Relaxed structures from a DFT study of benzaldehyde adsorbed on β-Si3N4(0001) with 6.0 F and 6.0 NH per nm²

They can include metastable forms and reference structures, such as a clean host or a free molecule. Learned potentials proposed many of the starting structures, and made any amorphous part.

A slab (C7F9H33N60OSi45), relaxed in r2SCAN+rVV10 with the first 60 atoms held:
155
Lattice="13.1581 0 0 -6.5791 11.3953 0 0 0 29" pbc="T T F"
H 10.907 0.976 5
H 6.859 1.361 5
H 1.971 1.461 5
H 4.328 4.775 5
H 0.28 5.159 5
H 8.55 5.26 5
H -2.251 8.573 5
H 6.859 8.957 5
H 1.971 9.058 5
H 4.546 1.866 5.36
H -0.657 2.727 5.36
H 9.268 3.005 5.359
H -2.033 5.664 5.36
H 5.922 6.525 5.36
H 2.689 6.803 5.359
H 4.546 9.463 5.36
H -0.657 10.323 5.36
H -3.89 10.602 5.359
N 8.772 0 6.197
Si 10.487 0.212 6.197
Si 7.731 1.379 6.197
Si 1.52 2.207 6.197
N -0.203 2.392 6.197
N 4.609 2.426 6.197
N 8.752 2.779 6.197
N 2.193 3.798 6.197
Si 3.908 4.011 6.197
Si 1.152 5.177 6.197
Si 8.099 6.006 6.197
N -1.97 6.225 6.197
N 6.376 6.191 6.197
N 2.173 6.577 6.197
N -4.386 7.597 6.197
Si -2.672 7.809 6.197
Si 7.731 8.975 6.197
Si 1.52 9.804 6.197
N -0.203 9.989 6.197
N 4.609 10.023 6.197
N -4.406 10.375 6.197
N 4.386 0 7.649
N 10.985 1.02 7.649
N 1.97 1.372 7.649
N 6.782 1.406 7.649
Si 5.059 1.591 7.649
Si -1.152 2.42 7.649
Si 9.251 3.586 7.649
N -2.193 3.799 7.649
N 4.406 4.818 7.649
N 0.203 5.205 7.649
N 8.549 5.171 7.649
Si -1.52 5.389 7.649
Si 5.427 6.218 7.649
Si 2.672 7.384 7.649
N 4.386 7.597 7.649
N -2.173 8.617 7.649
N 1.97 8.969 7.649
N 6.782 9.003 7.649
Si 5.059 9.188 7.649
Si -1.152 10.017 7.649
Si -3.908 11.183 7.649
N 8.77 -0.001 9.107
Si 10.487 0.2 9.092
Si 7.737 1.386 9.093
Si 1.51 2.209 9.094
N -0.218 2.385 9.103
N 4.623 2.417 9.1
N 8.755 2.794 9.102
N 2.194 3.798 9.106
Si 3.911 3.999 9.093
Si 1.162 5.184 9.092
Si 8.088 6.012 9.092
N -1.958 6.214 9.102
N 6.359 6.187 9.105
N 2.178 6.594 9.106
N -4.386 7.599 9.105
Si -2.669 7.8 9.094
Si 7.739 8.986 9.095
Si 1.506 9.806 9.094
N -0.22 9.982 9.101
N 4.62 10.011 9.106
N -4.405 10.393 9.103
N 10.947 1.025 10.537
N 1.985 1.395 10.542
N 6.794 1.385 10.54
N 4.379 4.816 10.543
N 0.216 5.172 10.536
N 8.572 5.199 10.535
N -2.2 8.617 10.542
N 1.977 8.995 10.547
N 6.799 8.981 10.545
N 4.385 0.001 10.645
Si 5.074 1.586 10.565
Si -1.167 2.404 10.565
Si 9.246 3.606 10.563
Si -1.501 5.382 10.562
Si 5.416 6.203 10.573
Si 2.662 7.405 10.574
Si 5.08 9.187 10.574
Si -1.166 10.005 10.567
Si -3.913 11.199 10.571
N -2.192 3.796 10.657
N 4.386 7.598 10.676
N -0.153 2.361 11.942
N 4.588 2.475 11.946
N 8.704 2.749 11.94
N 6.439 6.154 11.946
N -1.975 6.277 11.937
N 2.111 6.541 11.947
N 4.606 10.096 11.947
Si 10.458 0.229 11.982
Si 7.731 1.367 11.983
Si 1.532 2.217 11.985
Si 3.884 4.012 11.982
Si 1.148 5.148 11.981
Si 8.127 6.02 11.98
Si -2.684 7.812 11.986
Si 7.744 8.96 11.987
Si 1.522 9.826 11.986
N -0.16 9.985 11.951
N -4.441 10.342 11.955
N 8.766 0.005 12.14
N 2.189 3.796 12.137
N -4.381 7.598 12.136
H 4.475 1.874 12.757
H -0.623 2.593 12.808
H 9.138 3.04 12.806
H -1.941 5.756 12.804
H 5.976 6.41 12.809
H 2.571 6.81 12.808
H 4.636 9.572 12.813
H -0.646 10.364 12.764
H -3.906 10.586 12.786
F 10.923 1.066 13.259
F 1.997 1.418 13.281
F 6.802 1.384 13.275
F 4.344 4.855 13.26
F 0.192 5.132 13.259
F 8.62 5.199 13.257
F -2.204 8.588 13.286
F 6.777 8.931 13.258
F 2.019 9.003 13.265
O -2.149 11.291 13.917
H -0.259 9.697 14.756
C 4.607 0.371 15.025
H 3.916 1.148 15.411
C -0.034 10.322 15.611
C 5.713 0.011 15.909
H 1.697 9.209 16.193
C 1.049 10.045 16.425
C 5.962 0.797 17.035
H 5.307 1.634 17.256
C 1.306 10.845 17.538
C 7.052 0.521 17.846
H 2.159 10.629 18.168
H 7.258 1.137 18.712

A slab (C7F9H33N60OSi45), relaxed in r2SCAN+rVV10 with the first 60 atoms held:
155
Lattice="13.1581 0 0 -6.5791 11.3953 0 0 0 29" pbc="T T F"
H 10.907 0.976 5
H 6.859 1.361 5
H 1.971 1.461 5
H 4.328 4.775 5
H 0.28 5.159 5
H 8.55 5.26 5
H -2.251 8.573 5
H 6.859 8.957 5
H 1.971 9.058 5
H 4.546 1.866 5.36
H -0.657 2.727 5.36
H 9.268 3.005 5.359
H -2.033 5.664 5.36
H 5.922 6.525 5.36
H 2.689 6.803 5.359
H 4.546 9.463 5.36
H -0.657 10.323 5.36
H -3.89 10.602 5.359
N 8.772 0 6.197
Si 10.487 0.212 6.197
Si 7.731 1.379 6.197
Si 1.52 2.207 6.197
N -0.203 2.392 6.197
N 4.609 2.426 6.197
N 8.752 2.779 6.197
N 2.193 3.798 6.197
Si 3.908 4.011 6.197
Si 1.152 5.177 6.197
Si 8.099 6.006 6.197
N -1.97 6.225 6.197
N 6.376 6.191 6.197
N 2.173 6.577 6.197
N -4.386 7.597 6.197
Si -2.672 7.809 6.197
Si 7.731 8.975 6.197
Si 1.52 9.804 6.197
N -0.203 9.989 6.197
N 4.609 10.023 6.197
N -4.406 10.375 6.197
N 4.386 0 7.649
N 10.985 1.02 7.649
N 1.97 1.372 7.649
N 6.782 1.406 7.649
Si 5.059 1.591 7.649
Si -1.152 2.42 7.649
Si 9.251 3.586 7.649
N -2.193 3.799 7.649
N 4.406 4.818 7.649
N 0.203 5.205 7.649
N 8.549 5.171 7.649
Si -1.52 5.389 7.649
Si 5.427 6.218 7.649
Si 2.672 7.384 7.649
N 4.386 7.597 7.649
N -2.173 8.617 7.649
N 1.97 8.969 7.649
N 6.782 9.003 7.649
Si 5.059 9.188 7.649
Si -1.152 10.017 7.649
Si -3.908 11.183 7.649
N 8.774 0 9.106
Si 10.491 0.2 9.094
Si 7.741 1.385 9.092
Si 1.509 2.213 9.092
N -0.22 2.388 9.106
N 4.622 2.417 9.103
N 8.757 2.795 9.106
N 2.193 3.8 9.105
Si 3.91 4.001 9.093
Si 1.16 5.186 9.093
Si 8.086 6.008 9.094
N -1.96 6.212 9.106
N 6.36 6.183 9.101
N 2.174 6.593 9.101
N 8.77 7.596 9.107
Si -2.671 7.798 9.092
Si 7.737 8.983 9.095
Si 1.51 9.807 9.094
N -0.218 9.983 9.102
N 4.623 10.013 9.103
N -4.403 10.391 9.102
N 10.957 1.016 10.545
N 1.995 1.401 10.535
N 6.797 1.373 10.537
N 4.379 4.821 10.54
N 0.218 5.18 10.543
N 8.557 5.195 10.546
N -2.209 8.622 10.536
N 1.985 8.992 10.541
N 6.795 8.982 10.543
Si 5.081 1.586 10.564
Si -1.165 2.402 10.574
Si 9.241 3.604 10.574
Si -1.501 5.387 10.572
Si 5.415 6.208 10.567
Si 2.667 7.402 10.565
N 4.385 7.597 10.645
Si 5.075 9.184 10.571
Si -1.166 10.002 10.564
Si -3.909 11.204 10.562
N 4.389 0.001 10.658
N 10.964 3.797 10.676
N -0.14 2.355 11.946
N 4.609 2.486 11.94
N 8.689 2.742 11.948
N -1.971 6.296 11.946
N 2.133 6.542 11.946
N -0.152 9.96 11.941
N -4.449 10.347 11.938
Si 10.467 0.209 11.987
Si 7.73 1.347 11.982
Si 1.547 2.22 11.98
Si 3.893 4.018 11.982
Si 1.161 5.158 11.983
Si 8.103 6.027 11.984
N 6.421 6.187 11.95
Si -2.697 7.826 11.981
Si 7.735 8.966 11.986
Si 1.533 9.812 11.986
N 4.594 10.069 11.955
N 2.197 3.799 12.135
N -4.39 7.601 12.139
N 2.191 11.39 12.14
H 4.646 1.966 12.808
H -0.607 2.59 12.813
H 9.151 3.01 12.809
H -1.952 5.769 12.81
H 5.945 6.58 12.763
H 2.665 6.792 12.773
H 4.516 9.48 12.781
H -0.621 10.195 12.806
H -4.021 10.643 12.806
F 10.924 1.062 13.258
F 6.771 1.329 13.258
F 2.041 1.402 13.258
F 4.358 4.817 13.277
F 0.204 5.138 13.262
F 8.601 5.21 13.267
F -2.232 8.66 13.26
F 1.986 9.002 13.28
F 6.821 8.985 13.285
O 4.499 7.602 13.928
H 6.735 6.61 14.818
C 4.124 7.239 15.028
H 3.11 7.515 15.386
C 6.261 6.146 15.674
C 4.915 6.416 15.94
H 8.016 5.1 16.306
C 6.975 5.312 16.514
C 4.298 5.86 17.062
H 3.254 6.08 17.259
C 6.348 4.743 17.622
C 5.014 5.018 17.899
H 6.908 4.083 18.274
H 4.536 4.572 18.763

A slab (C7F9H33N60OSi45), relaxed in r2SCAN+rVV10 with the first 60 atoms held:
155
Lattice="13.1581 0 0 -6.5791 11.3953 0 0 0 29" pbc="T T F"
H 10.907 0.976 5
H 6.859 1.361 5
H 1.971 1.461 5
H 4.328 4.775 5
H 0.28 5.159 5
H 8.55 5.26 5
H -2.251 8.573 5
H 6.859 8.957 5
H 1.971 9.058 5
H 4.546 1.866 5.36
H -0.657 2.727 5.36
H 9.268 3.005 5.359
H -2.033 5.664 5.36
H 5.922 6.525 5.36
H 2.689 6.803 5.359
H 4.546 9.463 5.36
H -0.657 10.323 5.36
H -3.89 10.602 5.359
N 8.772 0 6.197
Si 10.487 0.212 6.197
Si 7.731 1.379 6.197
Si 1.52 2.207 6.197
N -0.203 2.392 6.197
N 4.609 2.426 6.197
N 8.752 2.779 6.197
N 2.193 3.798 6.197
Si 3.908 4.011 6.197
Si 1.152 5.177 6.197
Si 8.099 6.006 6.197
N -1.97 6.225 6.197
N 6.376 6.191 6.197
N 2.173 6.577 6.197
N -4.386 7.597 6.197
Si -2.672 7.809 6.197
Si 7.731 8.975 6.197
Si 1.52 9.804 6.197
N -0.203 9.989 6.197
N 4.609 10.023 6.197
N -4.406 10.375 6.197
N 4.386 0 7.649
N 10.985 1.02 7.649
N 1.97 1.372 7.649
N 6.782 1.406 7.649
Si 5.059 1.591 7.649
Si -1.152 2.42 7.649
Si 9.251 3.586 7.649
N -2.193 3.799 7.649
N 4.406 4.818 7.649
N 0.203 5.205 7.649
N 8.549 5.171 7.649
Si -1.52 5.389 7.649
Si 5.427 6.218 7.649
Si 2.672 7.384 7.649
N 4.386 7.597 7.649
N -2.173 8.617 7.649
N 1.97 8.969 7.649
N 6.782 9.003 7.649
Si 5.059 9.188 7.649
Si -1.152 10.017 7.649
Si -3.908 11.183 7.649
N 8.77 -0.001 9.107
Si 10.487 0.2 9.092
Si 7.738 1.386 9.093
Si 1.51 2.209 9.094
N -0.218 2.385 9.103
N 4.623 2.417 9.101
N 8.755 2.794 9.101
N 2.195 3.797 9.106
Si 3.912 3.998 9.094
Si 1.162 5.184 9.091
Si 8.088 6.012 9.091
N -1.958 6.215 9.102
N 6.359 6.187 9.106
N 2.178 6.593 9.106
N -4.386 7.599 9.105
Si -2.668 7.8 9.094
Si 7.739 8.986 9.094
Si 1.506 9.807 9.094
N -0.22 9.982 9.102
N 4.62 10.011 9.106
N -4.404 10.393 9.103
N 10.948 1.024 10.537
N 1.985 1.395 10.542
N 6.794 1.386 10.541
N 4.38 4.815 10.544
N 0.217 5.172 10.536
N 8.572 5.198 10.535
N -2.199 8.617 10.543
N 1.978 8.995 10.545
N 6.799 8.981 10.545
N 4.386 0 10.648
Si 5.075 1.586 10.566
Si -1.166 2.403 10.565
Si 9.248 3.607 10.562
Si -1.5 5.382 10.562
Si 5.416 6.202 10.573
Si 2.662 7.405 10.573
Si 5.081 9.186 10.574
Si -1.165 10.005 10.568
Si -3.912 11.198 10.572
N -2.191 3.797 10.656
N 4.386 7.597 10.676
N -0.152 2.361 11.942
N 4.587 2.472 11.948
N 8.709 2.749 11.938
N 6.439 6.153 11.947
N -1.974 6.277 11.937
N 2.112 6.539 11.946
N 4.607 10.095 11.947
Si 10.46 0.229 11.982
Si 7.735 1.368 11.982
Si 1.532 2.216 11.985
Si 3.884 4.01 11.983
Si 1.149 5.147 11.98
Si 8.126 6.019 11.98
Si -2.685 7.811 11.984
Si 7.743 8.959 11.987
Si 1.524 9.825 11.986
N -0.158 9.982 11.952
N -4.44 10.34 11.955
N 8.767 0.005 12.14
N 2.19 3.795 12.138
N -4.382 7.597 12.135
H 4.465 1.869 12.757
H -0.623 2.591 12.808
H 9.143 3.04 12.804
H -1.944 5.754 12.803
H 5.976 6.409 12.81
H 2.576 6.806 12.806
H 4.633 9.571 12.813
H -0.643 10.354 12.769
H -3.914 10.587 12.79
F 10.924 1.066 13.259
F 1.999 1.415 13.279
F 6.811 1.395 13.277
F 4.344 4.855 13.26
F 0.193 5.133 13.259
F 8.62 5.198 13.257
F -2.206 8.588 13.285
F 6.777 8.93 13.259
F 2.029 8.996 13.258
O -2.107 11.307 13.962
H -0.388 9.495 14.755
C 4.791 0.395 15.034
H 4.241 1.271 15.435
C -0.018 10.12 15.558
C -0.674 11.32 15.855
H 1.598 8.816 16.073
C 1.083 9.739 16.305
C 6.347 0.723 16.912
H 5.829 1.65 17.131
C 1.534 10.551 17.345
C 7.456 0.342 17.652
H 2.403 10.255 17.92
H 7.812 0.967 18.461

A slab (C7F9H33N60OSi45), relaxed in r2SCAN+rVV10 with the first 60 atoms held:
155
Lattice="13.1581 0 0 -6.5791 11.3953 0 0 0 29" pbc="T T F"
H 10.907 0.976 5
H 6.859 1.361 5
H 1.971 1.461 5
H 4.328 4.775 5
H 0.28 5.159 5
H 8.55 5.26 5
H -2.251 8.573 5
H 6.859 8.957 5
H 1.971 9.058 5
H 4.546 1.866 5.36
H -0.657 2.727 5.36
H 9.268 3.005 5.359
H -2.033 5.664 5.36
H 5.922 6.525 5.36
H 2.689 6.803 5.359
H 4.546 9.463 5.36
H -0.657 10.323 5.36
H -3.89 10.602 5.359
N 8.772 0 6.197
Si 10.487 0.212 6.197
Si 7.731 1.379 6.197
Si 1.52 2.207 6.197
N -0.203 2.392 6.197
N 4.609 2.426 6.197
N 8.752 2.779 6.197
N 2.193 3.798 6.197
Si 3.908 4.011 6.197
Si 1.152 5.177 6.197
Si 8.099 6.006 6.197
N -1.97 6.225 6.197
N 6.376 6.191 6.197
N 2.173 6.577 6.197
N -4.386 7.597 6.197
Si -2.672 7.809 6.197
Si 7.731 8.975 6.197
Si 1.52 9.804 6.197
N -0.203 9.989 6.197
N 4.609 10.023 6.197
N -4.406 10.375 6.197
N 4.386 0 7.649
N 10.985 1.02 7.649
N 1.97 1.372 7.649
N 6.782 1.406 7.649
Si 5.059 1.591 7.649
Si -1.152 2.42 7.649
Si 9.251 3.586 7.649
N -2.193 3.799 7.649
N 4.406 4.818 7.649
N 0.203 5.205 7.649
N 8.549 5.171 7.649
Si -1.52 5.389 7.649
Si 5.427 6.218 7.649
Si 2.672 7.384 7.649
N 4.386 7.597 7.649
N -2.173 8.617 7.649
N 1.97 8.969 7.649
N 6.782 9.003 7.649
Si 5.059 9.188 7.649
Si -1.152 10.017 7.649
Si -3.908 11.183 7.649
N 8.77 -0.001 9.107
Si 10.487 0.2 9.092
Si 7.737 1.386 9.094
Si 1.51 2.209 9.094
N -0.218 2.385 9.103
N 4.623 2.417 9.101
N 8.755 2.794 9.102
N 2.194 3.798 9.106
Si 3.912 3.999 9.094
Si 1.162 5.184 9.092
Si 8.088 6.012 9.092
N -1.958 6.215 9.102
N 6.359 6.187 9.106
N 2.178 6.594 9.106
N -4.386 7.599 9.105
Si -2.669 7.8 9.094
Si 7.739 8.986 9.094
Si 1.506 9.807 9.094
N -0.22 9.982 9.101
N 4.62 10.011 9.106
N -4.405 10.393 9.103
N 10.948 1.025 10.537
N 1.985 1.395 10.542
N 6.794 1.386 10.541
N 4.379 4.816 10.544
N 0.216 5.172 10.536
N 8.572 5.199 10.535
N -2.2 8.617 10.542
N 1.977 8.995 10.546
N 6.799 8.981 10.545
N 4.386 0.001 10.646
Si 5.075 1.586 10.566
Si -1.167 2.404 10.565
Si 9.247 3.607 10.563
Si -1.501 5.382 10.562
Si 5.416 6.202 10.573
Si 2.662 7.405 10.573
Si 5.081 9.187 10.574
Si -1.165 10.005 10.567
Si -3.912 11.199 10.571
N -2.192 3.797 10.657
N 4.386 7.597 10.676
N -0.153 2.362 11.942
N 4.588 2.473 11.947
N 8.706 2.749 11.939
N 6.439 6.154 11.947
N -1.974 6.278 11.938
N 2.111 6.54 11.947
N 4.607 10.096 11.947
Si 10.459 0.229 11.982
Si 7.733 1.367 11.983
Si 1.532 2.217 11.985
Si 3.884 4.011 11.983
Si 1.149 5.148 11.981
Si 8.126 6.02 11.98
Si -2.685 7.812 11.985
Si 7.743 8.959 11.987
Si 1.523 9.826 11.986
N -0.159 9.984 11.951
N -4.441 10.341 11.955
N 8.767 0.005 12.14
N 2.189 3.795 12.138
N -4.381 7.598 12.136
H 4.469 1.87 12.757
H -0.623 2.593 12.808
H 9.14 3.04 12.806
H -1.942 5.755 12.804
H 5.976 6.409 12.81
H 2.574 6.807 12.807
H 4.634 9.572 12.813
H -0.644 10.367 12.763
H -3.91 10.586 12.787
F 10.924 1.066 13.259
F 1.996 1.417 13.281
F 6.807 1.387 13.278
F 4.344 4.855 13.26
F 0.193 5.133 13.259
F 8.62 5.199 13.257
F -2.206 8.59 13.285
F 6.777 8.931 13.258
F 2.022 9.001 13.262
O -2.129 11.312 13.927
H -0.345 9.579 14.734
C 4.678 0.371 15.033
H 4.053 1.197 15.433
C -0.068 10.18 15.591
C -0.815 11.321 15.903
H 1.581 8.939 16.152
C 0.998 9.818 16.395
C 6.081 0.684 17.032
H 5.492 1.565 17.263
C 1.322 10.589 17.51
C 7.153 0.322 17.832
H 2.163 10.306 18.132
H 7.411 0.915 18.701
